Relaxed structures from a DFT study of Bi on Si's site at the 90° Shockley partial in Si (Fd-3m)

They can include metastable forms and reference structures, such as a clean host or a free molecule. Learned potentials proposed many of the starting structures, and made any amorphous part.

The defect in the dipole's cell (BiSi575, charge +1), relaxed in r2SCAN:
576
Lattice="18.8602 -18.9094 0.0129 21.0645 18.9094 -0.0214 0 0 15.3992" pbc="T T T"
Si 19.64 -16.15 0.019
Si 21.828 -15.35 0.02
Si 15.072 -12.994 0.016
Si 21.736 -12.993 0.014
Si 17.293 -12.201 0.018
Si 23.921 -12.167 0.013
Si 10.55 -9.86 0.018
Si 17.261 -9.837 0.013
Si 23.895 -9.825 0.009
Si 19.486 -9.053 0.012
Si 19.516 -6.693 0.011
Si 26.122 -6.709 0.008
Si 8.259 -5.883 0.01
Si 15.07 -5.896 0.005
Si 21.743 -5.903 0.01
Si 28.331 -5.94 0.029
Si 34.832 -3.634 0
Si 15.166 -3.531 0.003
Si 21.829 -3.543 0.016
Si 3.682 -2.757 0.021
Si 17.439 -2.755 0.003
Si 24.056 -2.746 0.018
Si 17.737 -0.406 0.012
Si 1.083 0.397 0.031
Si 19.975 0.401 -0.006
Si 20.259 2.75 0.005
Si 34.019 2.711 0.017
Si 7.339 2.786 0.002
Si 13.745 2.89 0.017
Si 22.508 3.548 0.006
Si 15.954 3.604 0.007
Si 36.228 3.552 0.006
Si 29.362 5.841 0.025
Si 16.017 5.939 0.01
Si 22.617 5.906 0.004
Si 31.611 6.649 0.001
Si 11.651 6.717 -0.01
Si 18.226 6.711 0.003
Si 24.86 6.684 0.007
Si 11.655 9.034 0.008
Si 24.892 9.05 0.003
Si 18.249 9.056 0.006
Si 13.852 9.821 0.027
Si 27.128 9.831 0.015
Si 20.456 9.85 -0.001
Si 20.424 12.205 -0.002
Si 27.103 12.206 0.002
Si 16.026 12.94 -0.008
Si 22.632 12.997 -0.004
Si 22.539 15.355 -0.006
Si 18.123 16.137 -0.003
Si 28.401 -3.594 0.084
Si 3.348 -0.399 0.082
Si 7.629 0.424 0.072
Si 29.333 3.446 0.053
Si 13.831 12.156 0.062
Si 30.607 -2.838 0.166
Si 13.349 0.608 0.262
Si 31.143 -0.596 0.671
Si 11.135 0.612 1.254
Si 33.348 -0.601 1.666
Si 11.718 -3.425 1.805
Si 10.579 2.862 1.76
Si 16.326 -16.144 1.944
Si 18.526 -15.344 1.945
Si 18.423 -12.988 1.939
Si 25.023 -12.963 1.923
Si 13.898 -12.253 1.939
Si 20.63 -12.199 1.937
Si 13.892 -9.861 1.931
Si 20.596 -9.843 1.933
Si 27.187 -9.826 1.908
Si 16.132 -9.062 1.94
Si 29.405 -9.104 1.927
Si 9.432 -9.038 1.944
Si 22.804 -9.044 1.935
Si 29.405 -6.783 1.935
Si 16.164 -6.687 1.941
Si 22.83 -6.694 1.933
Si 9.435 -6.635 1.931
Si 18.41 -5.907 1.937
Si 25.044 -5.91 1.929
Si 11.687 -5.823 1.869
Si 25.136 -3.558 1.928
Si 4.836 -3.534 1.949
Si 18.507 -3.544 1.942
Si 33.756 -2.892 1.932
Si 14.054 -2.703 1.906
Si 20.754 -2.748 1.935
Si 21.041 -0.397 1.913
Si 27.615 -0.419 1.888
Si 23.313 0.396 1.865
Si 37.714 0.406 1.918
Si 23.618 2.746 1.918
Si 4.074 2.759 1.935
Si 16.967 2.755 1.936
Si 32.736 3.391 1.933
Si 19.192 3.548 1.932
Si 25.909 3.506 1.921
Si 6.226 3.604 1.905
Si 12.715 3.719 1.925
Si 32.722 5.806 1.922
Si 19.297 5.903 1.928
Si 25.986 5.88 1.923
Si 12.74 6.024 1.937
Si 14.951 6.736 1.936
Si 21.52 6.701 1.927
Si 8.342 6.761 1.863
Si 28.267 9.035 1.939
Si 14.957 9.064 1.948
Si 21.556 9.06 1.927
Si 17.155 9.847 1.931
Si 23.78 9.851 1.925
Si 17.121 12.189 1.931
Si 23.756 12.214 1.924
Si 19.312 12.989 1.924
Si 25.98 13.01 1.927
Si 19.222 15.339 1.921
Si 21.405 16.145 1.919
Si 21.084 18.503 1.928
Si 31.594 -6.009 2.022
Si 27.35 -2.776 1.98
Si 7.059 -2.707 1.957
Si 14.529 -0.377 2.008
Si 4.479 0.413 2.001
Si 16.746 0.401 1.959
Si 30.386 2.655 2.035
Si 28.249 6.637 1.963
Si 31.582 -3.684 2.095
Si 6.792 -0.341 2.107
Si 29.81 0.349 2.328
Si 11.234 -0.345 3.462
Si 34.257 0.341 3.682
Si 9.468 3.678 3.695
Si 26.088 -9.074 3.838
Si 12.776 -9.031 3.847
Si 26.092 -6.747 3.849
Si 12.791 -6.632 3.825
Si 21.84 -3.55 3.85
Si 24.066 -2.756 3.845
Si 10.659 -2.651 3.754
Si 24.292 -0.401 3.822
Si 36.569 -0.416 3.786
Si 1.105 0.406 3.848
Si 26.507 0.382 3.774
Si 33.988 2.707 3.83
Si 13.689 2.772 3.827
Si 22.519 3.546 3.843
Si 36.212 3.534 3.837
Si 22.627 5.91 3.847
Si 9.451 6.002 3.764
Si 24.871 6.696 3.843
Si 24.909 9.069 3.845
Si 20.415 12.194 3.849
Si 27.147 12.255 3.847
Si 22.622 12.986 3.847
Si 22.526 15.342 3.842
Si 18.113 16.147 3.84
Si 19.647 -16.145 3.87
Si 21.833 -15.343 3.871
Si 15.065 -13.009 3.859
Si 21.733 -12.993 3.863
Si 17.288 -12.213 3.862
Si 23.926 -12.197 3.857
Si 10.547 -9.868 3.864
Si 23.888 -9.854 3.855
Si 17.261 -9.849 3.859
Si 19.486 -9.061 3.858
Si 19.517 -6.702 3.856
Si 28.306 -6.044 3.854
Si 15.052 -5.871 3.864
Si 21.74 -5.905 3.855
Si 8.323 -5.802 3.865
Si 28.336 -3.737 3.859
Si 34.822 -3.61 3.882
Si 15.12 -3.494 3.869
Si 8.311 -3.388 3.855
Si 3.66 -2.766 3.865
Si 17.409 -2.742 3.865
Si 3.336 -0.406 3.871
Si 17.719 -0.393 3.92
Si 13.432 0.418 3.901
Si 19.99 0.4 3.87
Si 26.984 2.71 3.876
Si 20.27 2.751 3.854
Si 7.294 2.89 3.857
Si 15.903 3.552 3.857
Si 29.356 5.829 3.917
Si 15.995 5.904 3.859
Si 31.608 6.638 3.856
Si 18.21 6.688 3.852
Si 11.643 6.766 3.852
Si 18.24 9.037 3.851
Si 11.64 9.087 3.859
Si 13.857 9.815 3.878
Si 20.447 9.839 3.852
Si 27.15 9.864 3.856
Si 13.843 12.138 3.911
Si 16.021 12.957 3.863
Si 30.466 -2.865 4.028
Si 29.322 3.43 3.981
Si 7.703 0.6 4.124
Si 29.909 -0.614 4.532
Si 9.907 0.603 5.123
Si 27.693 -0.607 5.515
Si 10.446 2.846 5.627
Si 11.708 -3.435 5.739
Si 27.289 -2.891 5.736
Si 33.417 -0.428 5.715
Si 37.699 0.397 5.706
Si 8.356 6.741 5.713
Si 21.104 18.51 5.743
Si 16.3 -16.153 5.787
Si 18.508 -15.356 5.793
Si 18.412 -12.998 5.79
Si 25.022 -12.948 5.795
Si 13.941 -12.205 5.784
Si 20.621 -12.209 5.788
Si 20.585 -9.854 5.786
Si 13.914 -9.83 5.771
Si 27.194 -9.835 5.757
Si 22.793 -9.063 5.779
Si 29.399 -9.073 5.793
Si 9.43 -9.045 5.79
Si 16.149 -9.048 5.781
Si 16.178 -6.682 5.778
Si 22.811 -6.717 5.779
Si 29.4 -6.749 5.8
Si 9.434 -6.644 5.786
Si 31.602 -6.001 5.845
Si 18.421 -5.906 5.779
Si 25.021 -5.946 5.77
Si 11.681 -5.832 5.764
Si 4.82 -3.551 5.782
Si 25.082 -3.611 5.771
Si 18.519 -3.547 5.775
Si 33.709 -2.79 5.784
Si 7.029 -2.709 5.771
Si 14.015 -2.698 5.819
Si 20.764 -2.748 5.769
Si 21.057 -0.399 5.787
Si 4.318 0.407 5.823
Si 16.588 0.407 5.845
Si 23.294 0.411 5.765
Si 16.955 2.749 5.784
Si 4.078 2.771 5.783
Si 23.596 2.761 5.777
Si 19.189 3.541 5.776
Si 25.866 3.547 5.771
Si 32.86 3.512 5.787
Si 6.235 3.627 5.8
Si 12.661 3.573 5.752
Si 12.708 5.915 5.756
Si 19.296 5.899 5.777
Si 25.969 5.909 5.776
Si 32.784 5.885 5.776
Si 14.917 6.692 5.784
Si 21.522 6.691 5.774
Si 28.227 6.672 5.81
Si 14.94 9.033 5.798
Si 21.556 9.051 5.774
Si 28.258 9.056 5.788
Si 17.147 9.815 5.776
Si 23.78 9.838 5.773
Si 17.123 12.156 5.772
Si 23.751 12.202 5.77
Si 19.308 12.988 5.772
Si 25.973 12.995 5.771
Si 19.225 15.345 5.763
Si 21.411 16.148 5.766
Si 31.585 -3.678 5.898
Si 6.526 -0.376 5.884
Si 14.266 -0.338 5.947
Si 30.636 2.686 5.888
Si 31.233 0.379 6.173
Si 9.813 -0.376 7.309
Si 26.758 0.369 7.509
Si 10.408 -2.683 7.597
Si 24.442 -0.402 7.633
Si 34.521 0.375 7.602
Si 9.464 3.668 7.586
Si 9.442 5.99 7.638
Si 19.64 -16.15 7.719
Si 21.828 -15.35 7.719
Si 15.071 -12.995 7.715
Si 21.736 -12.993 7.713
Si 17.292 -12.202 7.716
Si 23.921 -12.167 7.711
Si 10.549 -9.861 7.717
Si 17.26 -9.837 7.712
Si 23.895 -9.825 7.706
Si 12.785 -9.051 7.698
Si 19.485 -9.054 7.71
Si 26.104 -9.049 7.682
Si 12.814 -6.666 7.675
Si 19.514 -6.694 7.71
Si 26.121 -6.71 7.69
Si 8.259 -5.883 7.71
Si 15.07 -5.897 7.705
Si 21.741 -5.904 7.704
Si 28.329 -5.94 7.718
Si 28.396 -3.592 7.668
Si 34.829 -3.635 7.672
Si 8.185 -3.51 7.699
Si 15.166 -3.531 7.704
Si 21.825 -3.544 7.696
Si 3.682 -2.757 7.72
Si 17.438 -2.756 7.704
Si 24.049 -2.745 7.673
Si 17.737 -0.406 7.713
Si 36.729 -0.41 7.664
Si 1.082 0.397 7.73
Si 19.975 0.4 7.693
Si 20.259 2.75 7.705
Si 27.019 2.723 7.654
Si 34.018 2.71 7.714
Si 7.339 2.786 7.7
Si 13.746 2.89 7.715
Si 29.332 3.443 7.742
Si 22.508 3.548 7.704
Si 15.954 3.603 7.706
Si 36.227 3.551 7.705
Si 29.362 5.838 7.721
Si 16.017 5.939 7.708
Si 22.617 5.906 7.704
Si 31.61 6.648 7.699
Si 11.651 6.717 7.675
Si 18.226 6.71 7.703
Si 24.86 6.684 7.706
Si 11.655 9.034 7.673
Si 24.892 9.05 7.704
Si 18.249 9.056 7.704
Si 13.852 9.821 7.724
Si 27.128 9.831 7.715
Si 20.456 9.85 7.699
Si 20.424 12.205 7.696
Si 27.103 12.206 7.702
Si 16.025 12.939 7.688
Si 22.632 12.996 7.696
Si 22.539 15.354 7.693
Si 18.12 16.136 7.685
Si 3.348 -0.399 7.781
Si 7.63 0.424 7.771
Si 13.83 12.156 7.756
Si 30.602 -2.841 7.854
Si 13.349 0.609 7.963
Si 31.143 -0.6 8.359
Si 11.135 0.612 8.954
Si 27.237 -2.673 9.438
Si 33.346 -0.604 9.363
Si 11.719 -3.425 9.505
Si 10.579 2.863 9.459
Si 16.324 -16.145 9.643
Si 18.525 -15.345 9.644
Si 18.421 -12.989 9.638
Si 25.021 -12.967 9.621
Si 13.898 -12.253 9.638
Si 20.629 -12.2 9.636
Si 13.893 -9.861 9.63
Si 20.594 -9.844 9.632
Si 27.185 -9.833 9.601
Si 16.133 -9.062 9.639
Si 29.417 -9.144 9.607
Si 9.431 -9.039 9.643
Si 22.803 -9.048 9.632
Si 29.428 -6.83 9.59
Si 16.166 -6.686 9.641
Si 22.828 -6.695 9.63
Si 9.435 -6.635 9.63
Si 18.413 -5.907 9.637
Si 25.048 -5.916 9.613
Si 11.687 -5.823 9.569
Si 25.081 -3.558 9.601
Si 4.834 -3.535 9.649
Si 18.514 -3.543 9.64
Si 33.785 -2.892 9.614
Si 14.056 -2.702 9.608
Si 20.764 -2.749 9.628
Si 21.043 -0.398 9.612
Si 27.599 -0.352 9.56
Si 23.314 0.397 9.56
Si 37.711 0.404 9.615
Si 23.619 2.746 9.617
Si 4.073 2.757 9.634
Si 16.967 2.755 9.636
Si 32.737 3.391 9.63
Si 19.193 3.548 9.632
Si 25.912 3.499 9.613
Si 6.225 3.601 9.604
Si 12.713 3.722 9.621
Si 32.722 5.806 9.621
Si 19.297 5.903 9.629
Si 25.988 5.875 9.621
Si 12.738 6.029 9.629
Si 14.951 6.734 9.634
Si 21.521 6.7 9.628
Si 8.341 6.754 9.56
Si 28.267 9.033 9.638
Si 14.957 9.062 9.644
Si 21.556 9.059 9.627
Si 17.155 9.846 9.629
Si 23.78 9.849 9.626
Si 17.121 12.189 9.627
Si 23.756 12.213 9.624
Si 19.312 12.989 9.623
Si 25.979 13.009 9.627
Si 19.216 15.339 9.615
Si 21.4 16.143 9.616
Si 21.082 18.501 9.626
Si 31.602 -6.016 9.728
Si 7.058 -2.707 9.656
Si 14.53 -0.375 9.709
Si 4.479 0.411 9.701
Si 16.747 0.401 9.66
Si 30.385 2.663 9.729
Si 28.25 6.634 9.66
Si 31.618 -3.687 9.762
Si 6.792 -0.342 9.807
Si 29.812 0.358 10.011
Si 11.234 -0.344 11.162
Si 34.256 0.34 11.381
Si 9.468 3.676 11.394
Si 26.068 -9.115 11.538
Si 12.777 -9.03 11.547
Si 26.042 -6.792 11.548
Si 12.792 -6.631 11.524
Bi 28.32 -3.769 11.537
Si 21.843 -3.55 11.55
Si 10.658 -2.65 11.453
Si 24.068 -2.746 11.545
Si 24.288 -0.393 11.524
Si 36.569 -0.417 11.486
Si 1.102 0.403 11.547
Si 26.504 0.385 11.478
Si 33.987 2.707 11.53
Si 13.687 2.778 11.527
Si 22.522 3.544 11.544
Si 36.211 3.534 11.537
Si 22.628 5.908 11.547
Si 9.45 6.001 11.463
Si 24.874 6.688 11.543
Si 24.91 9.064 11.546
Si 20.415 12.195 11.549
Si 27.147 12.254 11.547
Si 22.621 12.986 11.547
Si 22.521 15.342 11.541
Si 18.115 16.146 11.54
Si 19.643 -16.15 11.569
Si 21.829 -15.35 11.57
Si 15.065 -13.009 11.559
Si 21.726 -13.002 11.562
Si 17.289 -12.214 11.561
Si 23.917 -12.214 11.557
Si 10.548 -9.867 11.563
Si 23.869 -9.877 11.555
Si 17.262 -9.849 11.559
Si 19.487 -9.061 11.558
Si 19.52 -6.701 11.556
Si 28.308 -6.339 11.557
Si 15.054 -5.87 11.563
Si 21.745 -5.905 11.555
Si 8.323 -5.803 11.564
Si 34.825 -3.612 11.581
Si 15.126 -3.493 11.569
Si 8.31 -3.389 11.554
Si 3.656 -2.767 11.565
Si 17.418 -2.742 11.565
Si 3.334 -0.407 11.571
Si 17.722 -0.393 11.621
Si 13.431 0.422 11.6
Si 19.993 0.399 11.571
Si 26.986 2.713 11.577
Si 20.272 2.75 11.554
Si 7.294 2.888 11.556
Si 15.902 3.552 11.557
Si 29.356 5.829 11.617
Si 15.994 5.904 11.559
Si 31.61 6.638 11.555
Si 18.208 6.688 11.552
Si 11.645 6.759 11.551
Si 18.238 9.038 11.55
Si 11.645 9.078 11.558
Si 13.86 9.807 11.578
Si 20.446 9.839 11.552
Si 27.15 9.862 11.555
Si 13.854 12.129 11.611
Si 16.028 12.956 11.563
Si 30.688 -2.754 11.736
Si 29.325 3.431 11.682
Si 7.703 0.599 11.823
Si 29.928 -0.571 12.237
Si 9.907 0.603 12.823
Si 27.7 -0.567 13.238
Si 10.445 2.846 13.328
Si 11.709 -3.435 13.438
Si 33.422 -0.424 13.42
Si 37.699 0.397 13.406
Si 8.355 6.735 13.415
Si 21.104 18.509 13.444
Si 16.299 -16.154 13.488
Si 18.507 -15.357 13.493
Si 18.411 -12.998 13.49
Si 25.02 -12.953 13.497
Si 13.943 -12.202 13.484
Si 20.62 -12.211 13.489
Si 20.584 -9.854 13.487
Si 13.916 -9.828 13.47
Si 27.191 -9.842 13.463
Si 22.792 -9.065 13.481
Si 29.411 -9.114 13.512
Si 9.43 -9.045 13.49
Si 16.151 -9.047 13.481
Si 29.423 -6.798 13.546
Si 16.18 -6.681 13.477
Si 22.812 -6.716 13.482
Si 9.434 -6.645 13.486
Si 31.613 -6.007 13.539
Si 18.425 -5.905 13.48
Si 25.027 -5.949 13.485
Si 11.681 -5.832 13.463
Si 4.819 -3.552 13.48
Si 25.04 -3.609 13.492
Si 18.528 -3.547 13.477
Si 33.74 -2.788 13.502
Si 7.028 -2.71 13.471
Si 14.016 -2.697 13.517
Si 20.777 -2.748 13.478
Si 21.061 -0.399 13.489
Si 4.317 0.405 13.522
Si 16.588 0.407 13.544
Si 23.298 0.41 13.474
Si 16.955 2.749 13.484
Si 4.077 2.769 13.483
Si 23.599 2.759 13.48
Si 19.189 3.54 13.475
Si 25.872 3.536 13.482
Si 32.864 3.518 13.488
Si 6.234 3.623 13.501
Si 12.659 3.576 13.454
Si 12.706 5.92 13.463
Si 19.295 5.899 13.476
Si 25.972 5.902 13.479
Si 32.787 5.889 13.476
Si 14.916 6.691 13.485
Si 21.522 6.69 13.473
Si 28.228 6.67 13.511
Si 14.94 9.03 13.501
Si 21.555 9.05 13.473
Si 28.258 9.054 13.487
Si 17.146 9.815 13.477
Si 23.78 9.836 13.472
Si 17.125 12.157 13.475
Si 23.751 12.201 13.468
Si 19.309 12.988 13.472
Si 25.972 12.994 13.47
Si 19.221 15.345 13.468
Si 21.408 16.147 13.467
Si 31.624 -3.684 13.635
Si 6.526 -0.376 13.583
Si 14.266 -0.336 13.646
Si 30.639 2.701 13.596
Si 27.199 -2.792 13.659
Si 31.246 0.4 13.893
Si 9.813 -0.376 15.008
Si 10.408 -2.683 15.295
Si 24.448 -0.404 15.34
Si 26.771 0.363 15.255
Si 34.525 0.377 15.307
Si 9.464 3.668 15.287
Si 9.442 5.99 15.343
Si 12.786 -9.05 15.397
Si 26.104 -9.049 15.387
Si 12.814 -6.666 15.374
Si 8.185 -3.51 15.398
Si 36.733 -0.409 15.366
Si 27.023 2.719 15.375
